Relaxed surfaces of Fe3Ga2 (C2/m)

Miller indices refer to the conventional cell with roughly a = 7.3 Å, b = 4.0 Å, c = 5.0 Å, beta = 121.1°. A slab's termination, or an adsorbate's site, needn't be the most stable one. Unless it was free, the lattice is the bulk crystal's, which may come from another functional.

A (001) slab with O added as an adsorbate (24 Fe, 16 Ga and 1 O atoms, net moment 54.7 μB), relaxed in RPBE with the first 22 atoms held:
41
Lattice="4.1597 7.1915 0 -4.1597 7.1915 0 0 0 22.8924" pbc="T T F"
Fe 0 7.187 6.298
Fe 0 14.379 6.298
Ga -2.08 5.737 6.578
Ga 2.08 5.737 6.578
Ga 0 2.516 6.672
Ga 0 9.707 6.672
Fe 0 4.842 7.731
Fe -2.08 8.339 7.698
Fe 2.08 8.339 7.698
Fe 0 12.033 7.731
Fe -2.08 10.782 8.307
Fe 2.08 10.782 8.307
Fe 0 0.014 8.577
Fe 0 7.205 8.577
Ga 0 2.409 9.338
Ga -2.08 6.005 9.338
Ga 2.08 6.005 9.338
Ga 0 9.601 9.338
Fe 0 4.809 10.196
Fe -2.08 8.404 10.196
Fe 2.08 8.404 10.196
Fe 0 12 10.196
Ga -2.058 3.586 11.058
Ga 2.058 3.586 11.058
Ga 0 0.101 11.156
Ga 0 7.239 11.242
Fe -2.116 6.003 11.829
Fe 2.116 6.003 11.829
Fe 0 9.671 12.018
Fe 0 2.475 12.182
Fe 0 4.905 12.72
Fe -2.085 8.401 12.7
Fe 2.085 8.401 12.7
Fe 0 12.076 12.692
Ga -1.999 10.728 13.714
Ga 1.999 10.728 13.714
Ga 0 0.163 13.844
Ga 0 8.03 14.044
Fe -1.917 6.089 14.131
Fe 1.917 6.089 14.131
O 0 5.992 14.548

A (001) slab with O added as an adsorbate (24 Fe, 16 Ga and 1 O atoms, net moment 54.3 μB), relaxed in RPBE with the first 22 atoms held:
41
Lattice="4.1597 7.1915 0 -4.1597 7.1915 0 0 0 22.8924" pbc="T T F"
Fe 0 7.187 6.298
Fe 0 14.379 6.298
Ga -2.08 5.737 6.578
Ga 2.08 5.737 6.578
Ga 0 2.516 6.672
Ga 0 9.707 6.672
Fe 0 4.842 7.731
Fe -2.08 8.339 7.698
Fe 2.08 8.339 7.698
Fe 0 12.033 7.731
Fe -2.08 10.782 8.307
Fe 2.08 10.782 8.307
Fe 0 0.014 8.577
Fe 0 7.205 8.577
Ga 0 2.409 9.338
Ga -2.08 6.005 9.338
Ga 2.08 6.005 9.338
Ga 0 9.601 9.338
Fe 0 4.809 10.196
Fe -2.08 8.404 10.196
Fe 2.08 8.404 10.196
Fe 0 12 10.196
Ga 2.065 3.606 11.121
Ga 2.07 10.759 11.059
Ga 0.026 0.045 11.19
Ga -0.005 7.279 11.19
Fe -2.035 5.956 11.817
Fe 2.077 6.041 11.811
Fe -0.015 2.445 12.042
Fe -0.024 9.684 12.121
Fe -2.104 8.35 12.684
Fe 2.054 8.431 12.678
Fe -0.019 12.115 12.696
Fe 0.034 4.835 12.785
Ga 1.98 10.758 13.723
Ga -1.877 10.499 13.84
Ga -0.051 0.45 13.898
Ga -0.008 7.599 13.905
Fe -2.162 6.133 14.089
Fe 2.101 6.083 14.125
O 1.068 4.59 14.582

A (001) slab (24 Fe and 16 Ga atoms, net moment 53.5 μB), relaxed in RPBE with the first 22 atoms held:
40
Lattice="4.1597 7.1915 0 -4.1597 7.1915 0 0 0 22.8924" pbc="T T F"
Fe 0 7.187 6.298
Fe 0 14.379 6.298
Ga -2.08 5.737 6.578
Ga 2.08 5.737 6.578
Ga 0 2.516 6.672
Ga 0 9.707 6.672
Fe 0 4.842 7.731
Fe -2.08 8.339 7.698
Fe 2.08 8.339 7.698
Fe 0 12.033 7.731
Fe -2.08 10.782 8.307
Fe 2.08 10.782 8.307
Fe 0 0.014 8.577
Fe 0 7.205 8.577
Ga 0 2.409 9.338
Ga -2.08 6.005 9.338
Ga 2.08 6.005 9.338
Ga 0 9.601 9.338
Fe 0 4.809 10.196
Fe -2.08 8.404 10.196
Fe 2.08 8.404 10.196
Fe 0 12 10.196
Ga -2.078 10.764 11.071
Ga 2.078 10.764 11.071
Ga 0 0.074 11.19
Ga 0 7.266 11.188
Fe -2.08 5.996 11.8
Fe 2.08 5.996 11.8
Fe 0 2.467 12.13
Fe 0 9.653 12.133
Fe 0 4.902 12.706
Fe -2.077 8.388 12.69
Fe 2.077 8.388 12.69
Fe 0 12.091 12.7
Ga -2.081 10.736 13.728
Ga 2.081 10.736 13.728
Ga 0 0.348 13.905
Ga 0 7.526 13.904
Fe -2.091 6.067 14.085
Fe 2.091 6.067 14.085
